Relaxed point defects in Cu2In2HgS5 (C2221)

Each is one defect in a periodic cell, named by the atoms that it adds and removes. Nearby atoms may have rearranged, and its site needn't be the most stable one. Unless it was free, the lattice is the bulk crystal's, which may come from another functional.

One interstitial In atom (Cu16Hg8In17S40, charge +2, atomic moments summing to 0.8 μB), loosely relaxed in r2SCAN+rVV10:
81
Lattice="0 11.114 0 0 5.557 -11.0877 -14.1538 2.7785 5.5439" pbc="T T T"
S -2.682 12.546 -9.852
S -2.76 6.957 -9.844
S -0.039 9.572 -9.728
S -0.038 15.135 -9.736
In -1.396 5.522 -8.325
In -1.351 11.123 -8.309
In -4.135 13.888 -8.342
Hg -7.278 11.287 -8.155
Hg -6.993 16.562 -8.222
In -3.962 8.292 -8.117
S -0.084 7.125 -6.957
S -8.742 15.144 -7.036
S -8.768 9.59 -6.913
S -5.452 6.856 -6.795
S -5.478 12.414 -6.839
S -2.772 15.266 -6.782
S -2.655 9.769 -6.679
In -12.817 13.9 -5.552
Cu -1.34 13.907 -5.612
In -10.018 16.669 -5.562
Cu -4.063 5.562 -5.516
Cu -1.34 8.327 -5.471
In -12.827 8.361 -5.543
In -10.122 11.144 -5.527
Cu -4.113 11.111 -5.547
Hg -7.077 13.941 -5.519
Hg -7.077 8.28 -5.437
S -2.665 12.468 -4.418
S -2.745 6.964 -4.292
S -0.035 3.993 -4.167
S -5.477 4.308 -4.235
S -5.47 9.847 -4.226
S -8.78 12.655 -4.094
S -8.716 6.978 -4.014
S -11.479 9.754 -4.001
S -11.455 15.314 -4.039
In -4.016 13.902 -2.974
Hg -7.346 10.98 -2.917
In -1.361 5.571 -2.775
Cu -10.142 8.317 -2.849
In -4.163 8.32 -2.757
Cu -12.873 11.119 -2.791
In -1.371 11.099 -2.78
Cu -10.196 13.881 -2.801
Cu -12.852 16.668 -2.843
Hg -7.134 5.465 -2.631
S -11.594 7.042 -1.638
S -5.363 12.232 -1.611
S -11.484 12.471 -1.553
S -8.771 9.525 -1.47
S -0.028 1.554 -1.403
S -0.006 7.109 -1.398
S -8.903 15.164 -1.435
S -14.124 15.442 -1.407
S -2.733 4.118 -1.285
S -5.449 6.802 -1.262
S -2.734 9.699 -1.254
In -10.239 5.749 -0.119
In -10.127 11.034 -0.067
Hg -5.675 2.805 -0.025
Cu -1.384 2.757 0.003
Cu -3.967 5.569 -0.014
Hg -7.05 8.327 0.016
Cu -1.357 8.344 -0.036
In -12.913 8.377 -0.003
Cu -4.059 11.126 -0.041
In -12.802 13.892 -0.001
In -8.266 3.566 1.025
S -5.431 9.839 1.257
S -8.816 7.107 1.426
S -14.131 12.354 1.402
S -11.426 4.216 1.507
S -11.511 9.72 1.52
S -5.182 4.472 1.593
S -8.825 12.34 1.575
Cu -10.151 2.769 2.798
Cu -12.822 5.566 2.764
Cu -10.169 8.36 2.755
Cu -12.806 11.132 2.782
S -11.467 6.945 3.995
S -11.468 12.494 4.046

S in place of one Cu atom (Cu15Hg8In16S41, charge +1), loosely relaxed in r2SCAN+rVV10:
80
Lattice="0 11.114 0 0 5.557 -11.0877 -14.1538 2.7785 5.5439" pbc="T T T"
S -2.646 7.144 -9.751
S -2.696 12.494 -9.835
S 0 15.132 -9.724
In -1.371 5.534 -8.314
In -4.199 8.451 -8.267
In -1.334 11.087 -8.303
In -4.048 13.743 -8.164
Hg -7.3 16.961 -8.163
S -8.707 9.594 -7.046
S -8.717 15.193 -7.043
S -5.438 6.857 -6.847
S -5.471 12.313 -6.769
S -2.714 9.729 -6.746
S -2.716 15.272 -6.746
Cu -4.052 5.574 -5.556
In -12.773 8.34 -5.562
Cu -1.323 8.315 -5.559
In -10.006 11.091 -5.573
In -12.732 13.864 -5.566
Hg -7.05 13.915 -5.572
Hg -7.087 8.361 -5.496
Cu -4.04 11.087 -5.473
Cu -1.332 13.874 -5.545
In -10.038 16.665 -5.539
S -5.461 4.324 -4.288
S -2.72 6.959 -4.341
S -2.733 12.543 -4.307
S -5.465 9.827 -4.23
S -14.143 12.338 -4.183
S -8.726 7.046 -4.064
S -8.761 12.659 -4.125
S -11.429 9.751 -4.031
S -11.449 15.307 -4.013
Hg -7.112 5.534 -2.774
In -1.348 5.568 -2.806
In -4.166 8.299 -2.826
Cu -10.111 8.356 -2.793
Cu -12.8 11.124 -2.786
In -1.382 11.126 -2.798
Hg -7.078 11.304 -2.833
Cu -10.131 13.907 -2.781
In -4.16 13.945 -2.812
Cu -12.808 16.702 -2.775
S -11.412 6.943 -1.55
S -8.717 9.713 -1.587
S -11.44 12.495 -1.553
S -8.744 15.186 -1.492
S -0.003 1.542 -1.405
S -14.136 9.872 -1.403
S -5.419 12.44 -1.366
S -14.136 15.435 -1.397
S -2.742 4.201 -1.276
S -5.428 6.834 -1.279
S -2.581 9.501 -1.347
Hg -7.199 8.258 -0.268
Cu -1.347 2.835 -0.053
Hg -6.999 13.912 -0.131
In -10.023 5.569 0.001
Cu -4.043 5.564 0.027
Cu -1.251 8.224 0.001
In -12.767 8.341 -0.013
In -10.028 11.118 -0.031
In -12.769 13.9 0
S -3.891 10.561 0.7
S -5.476 4.315 1.28
S -14.14 6.793 1.364
S -8.695 7.099 1.448
S -14.15 12.352 1.373
S -8.735 12.697 1.37
S -11.431 4.205 1.532
S -5.553 9.662 1.536
S -11.413 9.758 1.517
Cu -10.119 2.786 2.743
Cu -10.098 8.35 2.743
Cu -12.782 11.139 2.743
Cu -12.809 5.577 2.766
Hg -7.135 5.574 2.762
S -11.392 6.919 3.976
S -11.414 12.494 3.997
S -14.081 9.835 4.121

S in place of one In atom (Cu16Hg8In15S41, charge +1), relaxed in r2SCAN+rVV10:
80
Lattice="0 11.114 0 0 5.557 -11.0877 -14.1538 2.7785 5.5439" pbc="T T T"
S -2.73 12.484 -9.868
S -2.718 6.949 -9.846
S -0.015 9.572 -9.727
S -0.021 15.128 -9.7
In -1.37 5.552 -8.289
In -4.126 8.325 -8.322
In -1.352 11.127 -8.307
In -4.123 13.88 -8.344
Hg -6.986 16.507 -8.209
S -8.716 9.589 -7.051
S -8.687 15.145 -6.977
S -5.416 12.375 -6.863
S -0.004 12.68 -6.923
S -5.446 6.852 -6.831
S -2.721 9.708 -6.794
S -2.746 15.266 -6.784
In -10.011 11.104 -5.568
Cu -4.061 5.561 -5.538
Cu -1.364 8.34 -5.533
In -12.83 8.369 -5.516
Hg -7.048 8.375 -5.517
Cu -4.025 11.123 -5.537
Hg -7.005 13.815 -5.488
In -12.776 13.896 -5.54
Cu -1.329 13.948 -5.531
In -10.013 16.663 -5.544
S -2.728 6.956 -4.313
S -5.411 9.849 -4.26
S -2.692 12.535 -4.324
S -5.437 4.27 -4.244
S -8.689 7.024 -4.094
S -8.707 12.59 -4.088
S -11.435 9.753 -4.029
S -11.435 15.317 -4.006
In -1.375 5.543 -2.785
Hg -7.076 5.575 -2.756
Cu -10.105 8.303 -2.843
In -4.143 8.323 -2.773
In -1.358 11.099 -2.793
Cu -12.81 11.166 -2.762
Cu -10.114 13.882 -2.811
In -4.128 13.869 -2.782
Cu -12.811 16.694 -2.773
Hg -7.157 10.99 -2.734
S -8.75 9.533 -1.582
S -11.441 12.524 -1.649
S -11.412 6.936 -1.535
S -8.744 15.169 -1.479
S -0.006 1.55 -1.412
S -0.007 7.091 -1.388
S -14.148 9.9 -1.382
S -5.413 6.813 -1.275
S -5.442 12.342 -1.324
S -2.729 4.138 -1.246
S -2.725 9.712 -1.249
Hg -6.991 2.85 -0.195
Hg -7.105 8.395 -0.165
In -12.742 13.86 -0.086
Cu -1.362 2.764 -0.004
Cu -4.07 5.495 0.038
In -10.018 5.569 0.029
Cu -1.369 8.327 0.004
In -12.681 8.434 -0.02
Cu -4.047 11.112 0.012
S -10.017 11.171 0.452
S -5.493 4.236 1.314
S -14.081 6.864 1.348
S -5.445 9.796 1.251
S -14.127 12.347 1.358
S -11.452 4.177 1.511
S -8.704 7.086 1.456
S -8.936 12.432 1.597
S -11.305 9.875 1.672
Cu -10.184 2.788 2.8
Cu -12.815 5.569 2.752
Hg -7.125 5.604 2.779
Cu -10.076 8.338 2.798
Cu -12.823 11.142 2.799
S -11.432 6.937 3.995
S -11.469 12.5 4.073

Cu in place of one S atom (Cu17Hg8In16S39, charge +1), relaxed in r2SCAN+rVV10:
80
Lattice="0 11.114 0 0 5.557 -11.0877 -14.1538 2.7785 5.5439" pbc="T T T"
S -2.744 6.933 -9.881
S -2.735 12.512 -9.842
S -0.004 9.554 -9.711
In -1.363 5.527 -8.346
In -4.136 8.32 -8.328
In -1.364 11.11 -8.318
In -4.165 13.88 -8.302
Hg -7.088 16.559 -8.233
S -8.644 14.996 -6.952
S -8.752 9.735 -6.926
S -5.444 6.828 -6.834
S -2.707 9.679 -6.794
S -5.447 12.338 -6.842
S -2.712 15.245 -6.794
Hg -7.049 8.38 -5.606
Cu -4.024 11.075 -5.552
In -12.827 13.813 -5.644
In -9.912 16.661 -5.607
Cu -4.067 5.506 -5.545
Cu -1.359 8.288 -5.532
In -12.681 8.372 -5.54
Cu -1.337 13.892 -5.522
In -9.798 11.386 -5.307
Hg -7.159 13.509 -5.325
S -2.775 6.945 -4.31
S -2.705 12.496 -4.306
S -5.463 15.275 -4.326
S -5.456 9.857 -4.244
S -11.479 15.32 -4.167
S -14.098 17.913 -4.191
S -8.703 7.06 -4.072
S -0.02 9.524 -4.116
S -11.349 9.824 -4.021
Cu -8.957 13.278 -3.489
Hg -7.238 11.389 -3.154
Hg -7.028 5.568 -2.89
In -1.391 5.552 -2.795
In -4.176 8.336 -2.762
Cu -10.074 8.404 -2.778
Cu -12.833 11.056 -2.805
In -4.123 13.88 -2.773
Cu -12.754 16.653 -2.781
In -1.379 11.097 -2.735
Cu -10.745 14.322 -2.358
S -8.661 14.954 -1.667
S -11.363 6.933 -1.58
S -8.651 9.777 -1.602
S -11.527 12.446 -1.473
S -14.151 9.836 -1.383
S -5.467 12.31 -1.4
S -14.137 15.439 -1.386
S -5.467 6.801 -1.3
S -2.725 4.14 -1.238
S -2.731 9.672 -1.226
In -9.97 5.46 -0.125
Hg -7.086 8.405 -0.118
Cu -1.347 2.743 -0.012
Cu -4.055 5.549 0.008
In -12.735 8.311 -0.015
Cu -1.333 8.312 0.014
In -9.959 11.138 0.013
Cu -4.086 11.095 -0.032
Hg -6.976 13.717 0.065
In -12.857 13.898 0.091
S -5.457 4.251 1.27
S -8.698 7.011 1.338
S -5.46 9.81 1.281
S -14.109 6.788 1.403
S -11.37 4.181 1.508
S -11.362 9.721 1.51
S -8.69 12.607 1.564
Hg -7.128 5.543 2.733
Cu -10.056 8.275 2.725
Cu -10.072 2.833 2.83
Cu -12.737 5.557 2.776
Cu -12.745 11.092 2.761
S -11.334 6.894 4.036
S -11.375 12.471 4.003
S -14.108 4.307 4.149
S -14.152 9.87 4.12

Cu in place of one S atom (Cu17Hg8In16S39, charge -1), loosely relaxed in r2SCAN+rVV10:
80
Lattice="0 11.114 0 0 5.557 -11.0877 -14.1538 2.7785 5.5439" pbc="T T T"
S -2.747 6.947 -9.873
S -2.753 12.494 -9.857
S -0.022 15.082 -9.739
In -1.357 5.549 -8.36
In -4.137 8.345 -8.33
In -1.371 11.121 -8.326
In -4.155 13.899 -8.332
Hg -7.099 16.524 -8.187
S -8.737 9.516 -7.071
S -0.023 7.091 -6.924
S -5.441 12.362 -6.897
S -8.662 15.019 -6.929
S -5.425 6.846 -6.85
S -2.734 9.722 -6.791
S -2.685 15.252 -6.815
Cu -3.882 5.682 -5.63
In -12.765 8.266 -5.58
In -12.731 13.813 -5.567
Hg -7.015 8.401 -5.544
Cu -1.326 8.395 -5.549
Cu -4.094 11.08 -5.517
Cu -1.338 13.881 -5.522
In -9.921 16.622 -5.542
In -9.842 11.052 -5.329
Hg -6.92 13.667 -5.282
S -5.147 4.414 -4.26
S -2.68 7.067 -4.273
S -2.728 12.504 -4.317
S -5.559 9.945 -4.18
S -14.15 12.341 -4.15
S -8.697 7.041 -4.035
S -11.5 9.633 -4.001
S -11.416 15.283 -4.023
Hg -7.829 11.55 -3.547
Cu -7.99 14.152 -3.111
Hg -6.958 5.558 -2.907
In -1.41 5.56 -2.763
In -4.215 8.407 -2.797
Cu -12.818 11.069 -2.805
In -1.388 11.107 -2.777
Cu -12.795 16.682 -2.789
Cu -10.059 8.378 -2.733
In -4.144 13.874 -2.74
Cu -10.367 14.198 -2.369
S -8.635 9.772 -1.613
S -11.428 6.941 -1.537
S -5.504 12.232 -1.51
S -11.451 12.432 -1.52
S -14.138 15.432 -1.389
S -8.637 4.051 -1.271
S -5.45 6.867 -1.287
S -2.707 4.131 -1.212
S -2.728 9.694 -1.246
Hg -7.091 8.458 -0.132
Cu -4.098 11.142 -0.071
Cu -1.335 2.743 0.012
Cu -4.08 5.536 -0.021
In -12.808 8.328 0.004
Cu -1.378 8.279 -0.027
In -9.975 11.049 -0.01
In -12.785 13.885 0.009
In -10.071 5.63 0.064
Hg -6.869 13.553 0.082
S -5.468 4.246 1.264
S -5.436 9.852 1.284
S -14.146 6.783 1.423
S -8.667 7.098 1.438
S -14.116 12.345 1.415
S -11.428 4.165 1.55
S -11.396 9.687 1.528
S -8.688 12.51 1.507
Cu -10.111 2.713 2.718
Hg -7.165 5.489 2.772
Cu -12.766 5.564 2.821
Cu -10.094 8.287 2.809
Cu -12.779 11.06 2.771
S -11.381 12.408 4.009
S -11.327 6.835 4.087
S -14.143 4.284 4.159
S -14.123 9.824 4.171

Cu in place of one Hg atom (Cu17Hg7In16S40, charge -1), relaxed in r2SCAN+rVV10:
80
Lattice="0 11.114 0 0 5.557 -11.0877 -14.1538 2.7785 5.5439" pbc="T T T"
S -2.753 6.97 -9.822
S -2.73 12.52 -9.834
S -0.013 15.138 -9.716
In -1.384 5.558 -8.309
In -4.201 8.308 -8.255
In -1.374 11.107 -8.303
In -4.155 13.895 -8.304
Hg -7.122 11.025 -8.245
Hg -7.043 16.744 -8.226
S -8.711 15.18 -7.037
S -8.57 9.48 -6.89
S 0.001 12.666 -6.922
S -2.735 9.704 -6.777
S -5.445 12.386 -6.832
S -2.765 15.298 -6.769
S -5.588 6.996 -6.7
Cu -4.134 5.622 -5.561
Cu -7.078 8.336 -5.554
In -9.94 11.049 -5.576
In -12.765 8.337 -5.55
Cu -1.359 8.323 -5.539
Cu -4.13 11.041 -5.501
In -12.735 13.896 -5.549
Hg -7.075 13.886 -5.539
Cu -1.403 13.882 -5.537
In -9.941 16.724 -5.527
S -5.587 9.67 -4.384
S -2.741 6.957 -4.307
S -2.77 12.48 -4.31
S -0.007 4.016 -4.18
S -5.45 4.281 -4.25
S -8.566 7.177 -4.215
S -14.149 12.366 -4.173
S -8.711 12.583 -4.059
S -11.415 9.746 -4.018
S -11.4 15.329 -4.023
Cu -10.041 8.298 -2.867
Hg -7.044 11.024 -2.851
Hg -7.133 5.647 -2.831
In -1.374 5.561 -2.775
In -4.203 8.362 -2.828
Cu -12.797 11.133 -2.784
In -1.384 11.11 -2.771
Cu -10.094 13.895 -2.789
In -4.156 13.891 -2.775
Cu -12.803 16.69 -2.781
S -11.387 6.937 -1.562
S -8.711 9.602 -1.49
S -11.413 12.493 -1.532
S -8.691 15.185 -1.504
S -0.004 1.541 -1.387
S -14.142 9.876 -1.393
S -5.433 6.836 -1.301
S -2.755 9.698 -1.26
S -5.452 12.371 -1.313
S -2.73 4.15 -1.244
Cu -1.371 2.768 0.014
In -9.992 5.552 -0.009
Cu -4.052 5.558 0.011
In -12.755 8.327 -0.02
Hg -7.056 8.322 0.004
Cu -1.373 8.329 -0.006
In -9.986 11.108 -0.005
Cu -4.057 11.112 0.012
In -12.757 13.908 0.007
Hg -7.058 13.884 -0.01
S -5.438 4.267 1.296
S -5.456 9.843 1.31
S -14.152 12.361 1.375
S -11.396 4.19 1.549
S -8.69 7.025 1.495
S -11.422 9.742 1.528
S -8.709 12.609 1.482
Cu -10.046 2.824 2.831
Cu -12.804 5.573 2.762
Cu -10.095 8.326 2.758
Cu -12.799 11.134 2.766
S -11.393 6.906 4.017
S -11.406 12.491 4.008
S -14.141 9.874 4.159

Cu in place of one In atom (Cu17Hg8In15S40, charge -2), loosely relaxed in r2SCAN+rVV10:
80
Lattice="0 11.114 0 0 5.557 -11.0877 -14.1538 2.7785 5.5439" pbc="T T T"
S -2.718 6.951 -9.834
S -2.717 12.513 -9.834
In -1.344 5.56 -8.292
In -4.144 8.33 -8.31
In -1.343 11.113 -8.302
In -4.155 13.9 -8.322
S -8.724 9.583 -7.045
S -8.696 15.175 -7.028
S -5.449 6.813 -6.856
S -2.725 9.706 -6.779
S -5.44 12.385 -6.846
S -2.722 15.257 -6.782
In -9.993 11.108 -5.55
Cu -4.056 5.553 -5.535
In -12.747 8.339 -5.549
Hg -7.053 8.325 -5.545
Cu -1.339 8.322 -5.538
Cu -4.055 11.116 -5.527
In -12.759 13.895 -5.546
Hg -7.077 13.883 -5.545
Cu -1.338 13.88 -5.541
In -9.995 16.662 -5.547
S -2.727 6.961 -4.297
S -2.725 12.527 -4.294
S -5.446 4.277 -4.238
S -5.45 9.844 -4.23
S -14.135 12.349 -4.157
S -14.151 17.918 -4.172
S -8.695 12.591 -4.063
S -8.72 7.066 -4.049
S -11.415 9.743 -4.013
S -11.416 15.296 -4.002
In -1.346 5.55 -2.78
In -4.143 8.339 -2.763
In -1.342 11.106 -2.789
Cu -10.114 13.847 -2.756
In -4.159 13.886 -2.753
Cu -12.806 16.683 -2.776
Hg -7.104 5.563 -2.722
Cu -10.085 8.374 -2.721
Cu -12.745 11.168 -2.739
Hg -7.193 10.976 -2.645
S -11.431 6.931 -1.524
S -11.31 12.398 -1.471
S -8.712 15.16 -1.48
S -14.123 9.883 -1.391
S -14.123 15.413 -1.368
S -5.442 6.866 -1.261
S -8.884 9.725 -1.349
S -5.454 12.39 -1.297
S -2.719 4.157 -1.242
S -2.714 9.716 -1.241
Hg -7.166 8.445 -0.108
In -12.675 13.811 -0.06
Cu -1.351 2.772 0.012
In -10.009 5.551 -0.002
Cu -4.055 5.556 0.014
Cu -1.345 8.318 -0.004
Cu -10.106 11.113 -0.006
Cu -4.063 11.111 0.014
In -12.673 8.425 0.052
Hg -7.158 13.762 0.11
S -5.445 4.239 1.27
S -5.459 9.822 1.3
S -8.883 12.488 1.348
S -14.132 6.823 1.35
S -14.128 12.349 1.378
S -11.438 4.187 1.524
S -8.713 7.051 1.484
S -11.309 9.839 1.463
Cu -10.092 2.734 2.705
Hg -7.104 5.54 2.739
Cu -10.13 8.378 2.739
Cu -12.748 11.078 2.726
Hg -7.196 11.237 2.65
Cu -12.808 5.58 2.759
S -11.411 6.936 4.004
S -11.418 12.482 4.011
S -14.129 9.879 4.143
S -14.144 4.32 4.158

Cu in place of one In atom (Cu17Hg8In15S40, charge -1, atomic moments summing to 0.9 μB), loosely relaxed in r2SCAN+rVV10:
80
Lattice="0 11.114 0 0 5.557 -11.0877 -14.1538 2.7785 5.5439" pbc="T T T"
S -2.72 6.955 -9.837
S -2.72 12.513 -9.837
In -1.352 5.56 -8.295
In -4.147 8.33 -8.311
In -1.353 11.115 -8.301
In -4.156 13.899 -8.322
S -8.715 9.568 -7.063
S -8.696 15.186 -7.013
S -5.456 6.809 -6.858
S -2.729 9.705 -6.778
S -5.441 12.383 -6.843
S -2.723 15.256 -6.781
In -9.99 11.101 -5.571
Cu -4.057 5.552 -5.539
In -12.764 8.34 -5.549
Hg -7.043 8.328 -5.543
Cu -1.34 8.323 -5.537
Cu -4.054 11.116 -5.524
In -12.757 13.893 -5.549
Hg -7.069 13.883 -5.543
Cu -1.338 13.878 -5.542
In -9.995 16.668 -5.529
S -2.734 6.963 -4.299
S -2.726 12.527 -4.293
S -5.448 4.28 -4.24
S -5.457 9.851 -4.225
S -14.134 12.35 -4.154
S -14.15 17.914 -4.168
S -8.698 12.581 -4.075
S -8.712 7.078 -4.036
S -11.41 9.745 -4.016
S -11.412 15.29 -3.997
In -1.357 5.549 -2.781
In -4.148 8.339 -2.761
In -1.354 11.109 -2.782
Cu -10.105 13.837 -2.754
In -4.163 13.886 -2.754
Cu -12.794 16.686 -2.777
Hg -7.102 5.548 -2.723
Cu -10.083 8.375 -2.717
Hg -7.189 10.992 -2.653
Cu -12.739 11.166 -2.744
S -11.436 6.941 -1.513
S -11.314 12.398 -1.47
S -8.716 15.153 -1.478
S -14.128 9.887 -1.395
S -14.123 15.418 -1.375
S -5.451 6.864 -1.26
S -8.878 9.728 -1.342
S -5.456 12.385 -1.295
S -2.724 4.156 -1.239
S -2.717 9.712 -1.236
Hg -7.149 8.439 -0.1
In -12.702 13.81 -0.061
Cu -1.35 2.777 0.013
In -10.008 5.55 -0.001
Cu -4.056 5.557 0.013
Cu -1.343 8.317 -0.005
Cu -10.1 11.113 -0.006
Cu -4.061 11.111 0.015
In -12.7 8.426 0.057
Hg -7.143 13.772 0.102
S -5.451 4.24 1.268
S -5.459 9.827 1.3
S -8.871 12.479 1.339
S -14.135 6.815 1.356
S -14.136 12.346 1.385
S -11.441 4.176 1.517
S -8.713 7.056 1.479
S -11.311 9.838 1.466
Cu -10.087 2.724 2.696
Hg -7.098 5.554 2.739
Cu -10.106 8.392 2.736
Cu -12.744 11.084 2.727
Hg -7.187 11.223 2.664
Cu -12.796 5.58 2.758
S -11.401 6.942 3.993
S -11.415 12.48 4.013
S -14.129 9.875 4.141
S -14.144 4.327 4.155

Hg in place of one S atom (Cu16Hg9In16S39, charge +2), relaxed in r2SCAN+rVV10:
80
Lattice="0 11.114 0 0 5.557 -11.0877 -14.1538 2.7785 5.5439" pbc="T T T"
S -2.725 6.947 -9.853
S -2.712 12.493 -9.868
S -0.009 9.558 -9.712
S -0.009 15.112 -9.715
In -1.369 5.543 -8.313
In -4.119 8.324 -8.312
In -1.368 11.101 -8.312
In -4.095 13.879 -8.348
S -8.693 9.583 -7.063
S -8.725 15.117 -7.013
S -5.417 12.361 -6.864
S -5.436 6.815 -6.847
S -2.724 9.7 -6.772
S -2.734 15.254 -6.779
Hg -6.799 14.133 -5.769
In -10.115 11.003 -5.673
In -12.809 8.304 -5.569
Hg -7.042 8.301 -5.572
In -12.824 13.871 -5.57
In -10.001 16.682 -5.56
Cu -4.043 5.555 -5.531
Cu -1.344 8.318 -5.55
Cu -4.036 11.11 -5.538
Cu -1.351 13.886 -5.547
S -2.713 6.95 -4.321
S -5.429 9.815 -4.278
S -2.717 12.511 -4.315
S -5.414 4.324 -4.179
S -0.013 9.557 -4.152
S -8.724 7.07 -4.081
S -11.448 15.303 -4.058
S -11.443 9.727 -4.028
Hg -8.718 12.786 -3.928
In -1.368 5.549 -2.773
Hg -7.119 5.642 -2.75
Cu -10.131 8.335 -2.797
In -4.107 8.312 -2.783
Cu -12.818 11.091 -2.812
In -1.383 11.098 -2.765
In -4.083 13.887 -2.77
Cu -12.81 16.679 -2.783
Hg -6.882 10.903 -2.542
Cu -10.401 14.191 -2.441
S -11.425 6.928 -1.551
S -8.743 9.624 -1.512
S -11.472 12.463 -1.523
S -8.67 15.165 -1.459
S 0 1.534 -1.398
S 0 7.103 -1.403
S -14.146 9.868 -1.398
S -14.152 15.437 -1.395
S -5.431 6.837 -1.293
S -5.418 12.449 -1.251
S -2.718 4.153 -1.225
S -2.743 9.703 -1.231
Cu -1.357 2.758 0.002
In -10.042 5.556 -0.008
Cu -4.05 5.553 0.004
In -12.784 8.33 -0.009
Hg -7.055 8.313 0.003
Cu -1.362 8.319 -0.007
In -10.027 11.109 0.011
Cu -4.055 11.116 0.015
In -12.832 13.899 0.027
Hg -7.051 2.775 0.113
S -5.422 4.282 1.305
S -5.444 9.814 1.286
S -14.152 6.788 1.376
S -8.717 7.047 1.449
S -11.418 4.168 1.53
S -11.424 9.733 1.532
S -8.719 12.581 1.498
Cu -12.821 5.546 2.737
Hg -7.104 5.563 2.739
Cu -10.105 8.313 2.744
Cu -10.105 2.756 2.755
Cu -12.804 11.117 2.757
Hg -7.081 11.096 2.763
S -11.449 6.93 3.964
S -11.419 12.472 3.997

Hg in place of one S atom (Cu16Hg9In16S39, charge -2), relaxed in r2SCAN+rVV10:
80
Lattice="0 11.114 0 0 5.557 -11.0877 -14.1538 2.7785 5.5439" pbc="T T T"
S -2.69 6.967 -9.853
S -2.717 12.525 -9.851
In -1.335 5.579 -8.316
In -4.103 8.342 -8.325
Hg -6.999 10.963 -8.281
In -1.369 11.122 -8.321
In -4.108 13.91 -8.281
Hg -7.016 16.743 -8.328
S -8.66 9.412 -7.144
S -8.779 15.428 -7.129
S -5.336 6.82 -6.824
S -2.714 9.723 -6.783
S -5.377 12.409 -6.848
S -2.66 15.287 -6.773
Hg -7.816 13.227 -6.019
Hg -6.949 8.362 -5.559
Cu -3.998 5.522 -5.456
In -12.763 8.417 -5.532
Cu -1.336 8.36 -5.535
Cu -4.059 11.106 -5.525
In -9.608 11.153 -5.532
In -12.699 13.869 -5.542
Cu -1.328 13.892 -5.519
In -9.991 16.791 -5.531
S -5.452 15.264 -4.402
S -2.674 6.977 -4.278
S -2.703 12.525 -4.303
S -5.412 9.87 -4.175
S -14.127 12.375 -4.153
S -14.127 17.933 -4.172
S -11.37 9.79 -4.073
S -8.682 7.091 -4.014
S -11.372 15.333 -4.013
Hg -8 10.544 -3.359
Hg -7.918 13.365 -3.202
Hg -7.013 5.445 -2.956
Cu -10.17 8.337 -2.766
In -4.126 8.354 -2.765
Cu -12.73 11.131 -2.818
In -1.37 11.136 -2.768
In -4.198 13.888 -2.795
Cu -12.8 16.667 -2.783
In -1.358 5.556 -2.735
Cu -10.256 14.328 -2.323
S -11.498 6.937 -1.494
S -11.362 12.518 -1.539
S -0.019 1.565 -1.382
S -14.132 9.942 -1.414
S -5.422 12.259 -1.426
S -14.145 15.433 -1.389
S -2.733 4.141 -1.256
S -5.414 6.797 -1.338
S -8.675 4.377 -1.206
S -8.809 9.348 -1.178
S -2.674 9.698 -1.232
Cu -4.004 11.16 -0.056
Hg -6.974 13.724 -0.143
Cu -1.349 2.81 0.015
Cu -4.037 5.555 0.002
Cu -1.326 8.325 0.026
In -12.818 8.393 0.001
In -9.998 11.081 0.032
In -12.74 13.925 -0.001
Hg -6.907 8.238 0.1
In -10.046 5.813 0.205
S -5.407 4.206 1.231
S -5.354 9.874 1.297
S -14.14 6.816 1.397
S -14.131 12.391 1.382
S -8.693 12.629 1.402
S -11.489 9.772 1.549
S -11.455 4.239 1.559
S -8.631 7.143 1.691
Cu -10.156 2.736 2.667
Cu -12.811 5.617 2.833
Cu -10.173 8.412 2.84
Cu -12.831 11.15 2.803
S -11.467 12.534 4.019
S -11.377 6.89 4.061
S -14.12 9.86 4.195

Hg in place of one S atom (Cu16Hg9In16S39, charge +1, atomic moments summing to 0.6 μB), loosely relaxed in r2SCAN+rVV10:
80
Lattice="0 11.114 0 0 5.557 -11.0877 -14.1538 2.7785 5.5439" pbc="T T T"
S -2.723 12.494 -9.869
S -2.705 6.954 -9.836
S -0.016 15.097 -9.719
In -4.119 13.875 -8.354
In -1.35 5.539 -8.314
In -4.128 8.326 -8.316
In -1.368 11.1 -8.327
Hg -7.101 16.631 -8.298
S -8.77 9.601 -7.038
S -8.71 15.075 -6.991
S -5.425 12.362 -6.872
S -0.004 12.652 -6.945
S -5.443 6.827 -6.842
S -2.727 9.706 -6.784
S -2.737 15.254 -6.802
Hg -6.771 14.104 -5.652
Cu -3.992 5.598 -5.563
In -12.804 8.284 -5.582
Hg -7.087 8.343 -5.613
Cu -1.337 8.34 -5.561
In -12.802 13.854 -5.599
Cu -1.378 13.87 -5.563
In -9.99 16.664 -5.57
In -10.102 11.127 -5.543
Cu -4.054 11.103 -5.54
S -2.689 6.979 -4.315
S -5.439 9.8 -4.278
S -2.734 12.504 -4.313
S -0.029 4.01 -4.199
S -5.328 4.391 -4.172
S -0.003 9.561 -4.159
S -14.152 12.342 -4.171
S -8.716 7.049 -4.084
S -11.449 15.297 -4.066
S -11.488 9.67 -4.029
Hg -8.61 12.832 -3.881
Hg -7.118 5.598 -2.767
In -1.362 5.551 -2.777
Cu -10.132 8.316 -2.809
In -4.124 8.307 -2.784
Cu -12.821 11.077 -2.822
In -1.388 11.091 -2.774
In -4.077 13.902 -2.76
Cu -12.807 16.671 -2.786
Hg -6.851 10.995 -2.557
Cu -10.397 14.2 -2.441
S -8.724 9.636 -1.561
S -11.424 6.919 -1.545
S -11.463 12.454 -1.546
S -0.01 1.516 -1.406
S -0.002 7.101 -1.401
S -14.147 9.869 -1.388
S -8.685 15.186 -1.427
S -5.44 6.835 -1.291
S -2.699 4.16 -1.217
S -2.743 9.693 -1.241
S -5.355 12.466 -1.202
Cu -1.341 2.755 0.002
Cu -4.057 5.546 0.001
In -10.043 5.573 0.024
In -12.781 8.325 -0.01
Hg -7.074 8.325 -0.022
Cu -1.368 8.312 -0.011
In -10.01 11.099 -0.018
Cu -4.021 11.099 0.044
In -12.819 13.888 0.004
Hg -7.056 2.762 0.104
S -5.437 4.291 1.315
S -5.453 9.82 1.282
S -11.439 4.164 1.522
S -8.709 7.063 1.463
S -11.414 9.734 1.515
S -8.727 12.571 1.496
Cu -12.861 5.532 2.709
Cu -12.806 11.098 2.746
Cu -10.127 2.76 2.753
Hg -7.147 5.52 2.79
Cu -10.127 8.306 2.751
S -11.494 6.908 3.922
S -11.419 12.447 3.986
